Relaxed crystal structures

PdBe2 (Fd-3m), relaxed in PBEsol:
{"group": "Fd-3m", "origin": 2, "cell": {"a": 6.184}, "sites": [["Pd", "8a", 0.125, 0.125, 0.125], ["Be", "16d", 0.5, 0.5, 0.5]]}

PdBe2 (R-3m), relaxed in r2SCAN:
{"group": "R-3m", "cell": {"a": 4.398, "c": 32.159}, "sites": [["Pd", "6c", 0, 0, 0.042], ["Pd", "6c", 0, 0, 0.1796], ["Pd", "6c", 0, 0, 0.2635], ["Be", "3b", 0, 0, 0.5], ["Be", "6c", 0, 0, 0.3889], ["Be", "9e", 0.5, 0, 0], ["Be", "18h", 0.5021, 0.4979, 0.2222]]}

PdBe2 (R-3m), relaxed in PBEsol:
{"group": "R-3m", "cell": {"a": 4.378, "c": 31.975}, "sites": [["Pd", "6c", 0, 0, 0.042], ["Pd", "6c", 0, 0, 0.1796], ["Pd", "6c", 0, 0, 0.2636], ["Be", "3b", 0, 0, 0.5], ["Be", "6c", 0, 0, 0.3889], ["Be", "9e", 0.5, 0, 0], ["Be", "18h", 0.5022, 0.4978, 0.2222]]}

Pd2Be3B (P63/mmc), relaxed in r2SCAN:
{"group": "P6_3/mmc", "cell": {"a": 4.412, "c": 6.804}, "sites": [["Pd", "4f", "1/3", "2/3", 0.0547], ["B", "2a", 0, 0, 0], ["Be", "6h", 0.8385, 0.677, 0.25]]}

Pd2Be3Si (P63/mmc), relaxed in r2SCAN:
{"group": "P6_3/mmc", "cell": {"a": 4.479, "c": 7.45}, "sites": [["Pd", "4f", "1/3", "2/3", 0.0625], ["Si", "2a", 0, 0, 0], ["Be", "6h", 0.8317, 0.6634, 0.25]]}

PdBe2 (P-62m), relaxed in r2SCAN:
{"group": "P-62m", "cell": {"a": 6.571, "c": 2.609}, "sites": [["Pd", "2c", "1/3", "2/3", 0], ["Pd", "1b", 0, 0, 0.5], ["Be", "3f", 0.301, 0, 0], ["Be", "3g", 0.6323, 0, 0.5]]}

PdBe2 (P63/mmc), relaxed in r2SCAN:
{"group": "P6_3/mmc", "cell": {"a": 4.4, "c": 28.547}, "sites": [["Pd", "4e", 0, 0, 0.0472], ["Pd", "4e", 0, 0, 0.2028], ["Pd", "4f", "1/3", "2/3", 0.0784], ["Pd", "4f", "1/3", "2/3", 0.1727], ["Be", "4f", "1/3", "2/3", 0.5626], ["Be", "4f", "1/3", "2/3", 0.6876], ["Be", "6g", 0.5, 0, 0], ["Be", "6h", 0.4977, 0.9954, 0.25], ["Be", "12k", 0.8356, 0.6712, 0.1252]]}

PdBe2 (Pnma), relaxed in r2SCAN:
{"group": "Pnma", "cell": {"a": 4.519, "b": 3.772, "c": 7.175}, "sites": [["Pd", "4c", 0.1272, 0.25, 0.1324], ["Be", "4c", 0.1314, 0.25, 0.4764], ["Be", "4c", 0.2073, 0.25, 0.8064]]}
